Relaxed surfaces of CuTlO4Gd2 (P-3m1)

Miller indices refer to the conventional cell with roughly a = 3.6 Å, c = 11.8 Å. A slab's termination, or an adsorbate's site, needn't be the most stable one. Unless it was free, the lattice is the bulk crystal's, which may come from another functional.

A (0001) slab (2 Cu, 4 Gd, 8 O and 2 Tl atoms), relaxed in r2SCAN+rVV10+U with the first 6 atoms held:
16
Lattice="3.5542 0 0 0 6.156 0 0 0 27.4625" pbc="T T F"
O 0 0 11.914
O 1.777 3.078 11.914
Cu 0 0 13.731
Cu 1.777 3.078 13.731
O 0 0 15.548
O 1.777 3.078 15.548
Tl 0 0.282 8.049
O 1.777 5.225 9.703
O 0 1.976 9.794
Gd 0 4.079 10.75
Gd 1.777 1.034 10.978
Gd 1.777 5.122 16.486
Gd 0 2.078 16.713
O 0 4.181 17.669
O 1.777 0.932 17.76
Tl 0 5.876 19.415

A (01-13) slab (12 Cu, 24 Gd, 48 O and 12 Tl atoms), relaxed in r2SCAN+rVV10+U:
96
Lattice="7.1084 0 0 -1.7771 15.207 0 0 0 30.0535" pbc="T T F"
Tl 5.426 9.834 7.561
O 0.087 5.295 7.973
O 3.427 5.277 7.953
Gd 1.768 6.727 8.044
O 3.729 8.154 8.135
O -0.168 8.108 8.243
Gd 5.298 6.406 8.32
Cu 0.173 3.785 8.957
Cu 3.362 3.787 8.974
Tl 3.611 12.68 9.551
Gd 5.334 0.885 9.908
O 0.116 2.225 9.901
O 3.447 2.226 9.919
Gd 1.783 0.616 10.01
Tl 0.098 11.923 10.018
O 1.915 14.541 9.97
O 5.207 14.539 9.962
O 1.847 7.139 10.211
Gd 3.532 8.749 10.339
O 5.218 7.129 10.415
Gd -0.014 8.471 10.525
O 5.42 10.078 10.556
O 1.663 10.065 10.653
Cu 1.871 5.662 11.292
Cu 5.218 5.688 11.492
O 5.35 1.295 12.036
O 1.765 1.202 12.106
Gd 3.54 2.75 12.212
Gd 0.023 2.794 12.184
O 1.8 4.229 12.414
O 5.319 4.167 12.447
Tl 1.824 14.049 12.573
Tl 5.301 14.113 12.564
O 3.563 8.944 12.666
O -0.03 8.948 12.783
Gd 1.777 10.377 12.923
Gd 5.315 10.419 12.887
O 0.003 11.93 12.987
O 3.54 11.928 13.03
Cu -0.031 7.472 13.832
Cu 3.582 7.47 13.758
O 3.545 3.049 14.493
O 0.019 3.058 14.471
Gd 5.333 4.531 14.713
Gd 1.787 4.554 14.702
O 0.001 5.988 14.876
O 3.565 6.023 14.886
Tl 1.777 0.807 15.027
Tl 5.331 0.807 15.027
O 1.776 10.833 15.178
O 5.32 10.798 15.168
Gd 3.553 12.29 15.34
Gd -0.01 12.268 15.351
O 1.758 13.763 15.582
O 5.341 13.772 15.56
Cu 1.808 9.35 16.221
Cu 5.304 9.351 16.296
O 5.345 4.893 17.024
O 1.774 4.891 17.066
Gd 0 6.444 17.131
Gd 3.57 6.403 17.166
O 1.807 7.873 17.27
O 5.323 7.877 17.387
Tl 3.584 2.708 17.489
Tl -0.047 2.772 17.481
O -0.023 12.593 17.639
O 3.567 12.654 17.607
Gd 5.346 14.072 17.842
O 1.789 0.412 17.947
Gd 1.755 14.027 17.869
O 5.313 0.319 18.017
Cu 3.667 11.134 18.561
Cu -0.094 11.159 18.762
O 0.114 6.756 19.4
O 3.465 6.743 19.497
Gd 1.791 8.35 19.528
O 3.668 9.693 19.639
Gd 5.353 8.072 19.715
O -0.07 9.682 19.842
Gd 1.771 0.998 20.043
Tl 1.679 4.899 20.035
Gd 5.329 0.729 20.145
O -0.138 2.28 20.083
O 3.679 2.282 20.091
O -1.67 14.595 20.135
O 1.661 14.596 20.153
Tl 5.274 4.141 20.502
Cu 1.604 13.036 21.096
Cu 5.523 13.034 21.079
Gd 3.588 10.416 21.734
O 1.946 8.714 21.811
O 5.156 8.667 21.918
Gd 0.009 10.095 22.01
O 1.69 11.527 22.081
O 5.458 11.544 22.1
Tl 3.459 6.987 22.493

A (01-11) slab (12 Cu, 24 Gd, 48 O and 12 Tl atoms), relaxed in r2SCAN+rVV10+U:
96
Lattice="7.1084 0 0 -1.7771 12.4684 0 0 0 33.2765" pbc="T T F"
Tl 5.417 7.502 7.435
O -0.208 9.182 8.125
O 3.698 8.994 8.4
O 5.285 2.747 8.828
O 1.905 2.705 8.864
Gd 1.72 10.065 8.925
Gd 5.293 10.547 8.879
Cu 5.123 0.985 9.179
Cu 1.979 0.948 9.296
Gd 3.584 3.985 9.498
O 3.332 11.657 9.453
Gd 0.047 3.651 9.599
O 0.115 11.614 9.589
O 1.681 5.266 10.21
O 5.486 5.205 10.271
Tl 0.03 7.081 10.534
Tl 3.739 7.759 10.599
O 5.223 9.962 10.971
O 1.822 9.754 11.11
O 3.523 3.443 11.641
O 0.114 3.349 11.792
Gd -0.037 11.031 11.825
Gd 3.494 11.272 11.768
Cu 3.42 1.668 12.047
Cu 0.125 1.602 12.256
Gd 5.364 4.539 12.502
Gd 1.825 4.784 12.467
O 5.348 12.308 12.629
O 1.664 12.397 12.566
O -0.051 5.961 13.201
O 3.675 5.899 13.278
Tl 1.839 8.468 13.523
Tl 5.35 7.886 13.661
O 3.436 10.495 13.989
O 0.052 10.42 14.072
O 1.792 4.078 14.668
O 5.389 4.052 14.756
Gd 5.296 11.636 14.823
Gd 1.733 11.84 14.802
Cu 1.703 2.309 15.106
Cu 5.404 2.289 15.154
O 5.351 0.522 15.544
Gd 0.051 5.333 15.481
Gd 3.576 5.288 15.491
O 1.682 0.544 15.567
O 5.359 6.637 16.201
O 1.817 6.665 16.209
Tl 0 8.894 16.638
Tl 3.554 8.894 16.638
O 5.291 11.122 17.067
O 1.75 11.151 17.075
O 0.095 4.775 17.709
O 3.535 4.797 17.732
Gd 5.309 0.031 17.785
Gd -0.051 12.455 17.795
Cu 3.481 3.03 18.122
Cu 0.074 3.01 18.17
O 3.496 1.267 18.52
Gd 5.376 5.947 18.474
Gd 1.812 6.151 18.453
O -0.015 1.241 18.609
O -0.052 7.367 19.205
O 3.672 7.292 19.287
Tl 1.758 9.901 19.615
Tl 5.269 9.319 19.754
O 3.433 11.888 19.999
O 0.051 11.826 20.075
O 1.761 5.479 20.647
O 5.444 5.39 20.71
Gd -0.048 0.535 20.81
Gd 3.522 0.78 20.774
Cu 1.652 3.717 21.02
Cu 5.465 3.651 21.229
O 1.663 1.97 21.485
Gd 3.615 6.515 21.508
Gd 0.037 6.756 21.452
O 5.362 1.876 21.636
O 5.287 8.034 22.166
O 1.886 7.826 22.305
Tl 3.37 10.028 22.677
Tl -0.03 10.707 22.742
O 3.399 0.114 23.005
O 0.096 0.053 23.066
Gd 1.73 1.668 23.677
O -0.115 6.173 23.687
Gd 5.301 1.334 23.779
O 3.776 6.131 23.824
Cu -0.202 4.371 23.98
Cu 3.763 4.334 24.098
O -0.128 2.614 24.412
O 3.601 2.572 24.448
Gd 1.815 7.241 24.398
Gd 5.389 7.723 24.351
O 3.41 8.793 24.876
O 0.208 8.606 25.151
Tl 1.691 10.286 25.842

A (01-12) slab (8 Cu, 16 Gd, 32 O and 8 Tl atoms), relaxed in r2SCAN+rVV10+U with the first 32 atoms held:
64
Lattice="7.1084 0 0 0 13.5603 0 0 0 25.2576" pbc="T T F"
O 0 4.414 10.433
O 3.554 4.414 10.433
Gd 1.777 5.813 10.871
Gd 5.331 5.813 10.871
O 0 11.872 11.239
O 3.554 11.872 11.239
Cu 0 2.795 11.258
Cu 3.554 2.795 11.258
O 0 7.278 11.276
O 3.554 7.278 11.276
Tl 1.777 9.575 11.258
Tl 5.331 9.575 11.258
Gd 1.777 13.337 11.644
Gd 5.331 13.337 11.644
O 0 1.176 12.082
O 3.554 1.176 12.082
O 1.777 5.811 13.175
O 5.331 5.811 13.175
Gd 0 7.21 13.614
Gd 3.554 7.21 13.614
Cu 1.777 4.192 14
Cu 5.331 4.192 14
O 1.777 8.675 14.019
O 5.331 8.675 14.019
Tl 0 10.972 14
Tl 3.554 10.972 14
O 1.777 13.269 13.981
O 5.331 13.269 13.981
Gd 0 1.174 14.386
Gd 3.554 1.174 14.386
O 1.777 2.573 14.825
O 5.331 2.573 14.825
O 1.778 3.069 7.838
O 5.332 3.069 7.838
Gd 0.001 4.314 8.23
Gd 3.555 4.314 8.23
Tl 3.552 8.031 8.397
Tl 7.106 8.031 8.397
Cu 1.777 1.434 8.627
Cu 5.331 1.433 8.628
O 1.776 5.89 8.573
O 5.331 5.89 8.573
O 1.777 10.431 8.83
O 5.331 10.431 8.83
Gd 0 11.79 9.04
Gd 3.554 11.79 9.04
O 1.776 13.302 9.313
O 5.33 13.302 9.313
O 0.001 7.245 15.944
O 3.555 7.245 15.944
Gd 1.777 8.757 16.217
Gd 5.331 8.757 16.217
O 0 10.116 16.428
O 3.554 10.116 16.428
Cu 0 5.553 16.63
Cu 3.554 5.553 16.63
O 0.001 1.097 16.685
O 3.555 1.097 16.685
Tl 1.779 12.516 16.861
Tl 5.333 12.516 16.861
Gd 1.776 2.672 17.027
Gd 5.33 2.672 17.027
O -0.001 3.918 17.42
O 3.554 3.917 17.42

A (10-10) slab (8 Cu, 16 Gd, 32 O and 8 Tl atoms), relaxed in r2SCAN+rVV10+U with the first 32 atoms held:
64
Lattice="7.1084 0 0 -3.5542 12.0825 0 0 0 28.718" pbc="T T F"
O 0 3.986 11.794
O 3.554 3.986 11.794
Gd 0 9.218 11.794
Gd 3.554 9.218 11.794
Cu 1.777 0 12.82
Cu 5.331 0 12.82
O 1.777 1.817 12.82
O 5.331 1.817 12.82
Tl -1.777 6.041 12.82
Tl 1.777 6.041 12.82
O -1.777 10.265 12.82
O 1.777 10.265 12.82
Gd 0 2.864 13.846
Gd 3.554 2.864 13.846
O 0 8.096 13.846
O 3.554 8.096 13.846
O 1.777 3.986 14.872
O 5.331 3.986 14.872
Gd -1.777 9.218 14.872
Gd 1.777 9.218 14.872
Cu 0 0 15.898
Cu 3.554 0 15.898
O 0 1.817 15.898
O 3.554 1.817 15.898
Tl 0 6.041 15.898
Tl 3.554 6.041 15.898
O 0 10.265 15.898
O 3.554 10.265 15.898
Gd 1.777 2.864 16.924
Gd 5.331 2.864 16.924
O -1.777 8.096 16.924
O 1.777 8.096 16.924
O 0 8.188 8.04
O 3.555 8.188 8.04
Gd -1.776 9.291 8.76
Gd 1.778 9.291 8.76
Tl 0.016 6.325 9.347
Tl 3.57 6.325 9.347
O 0 1.912 9.831
O 3.554 1.912 9.831
O 0 10.38 9.824
O 3.554 10.38 9.824
Cu 0 0.113 9.885
Cu 3.554 0.113 9.885
O -1.776 8.112 10.666
O 1.778 8.112 10.666
Gd 1.778 2.811 10.8
Gd 5.332 2.811 10.8
Gd -0.001 9.271 17.918
Gd 3.554 9.271 17.918
O -0.001 3.971 18.052
O 3.553 3.971 18.052
Cu -1.777 11.969 18.833
Cu 1.777 11.969 18.833
O 1.777 1.703 18.894
O 5.331 1.703 18.894
O -1.777 10.171 18.887
O 1.777 10.171 18.887
Tl 1.761 5.758 19.371
Tl 5.315 5.758 19.371
Gd -0.001 2.792 19.958
Gd 3.553 2.792 19.958
O 1.777 3.895 20.678
O 5.331 3.895 20.678
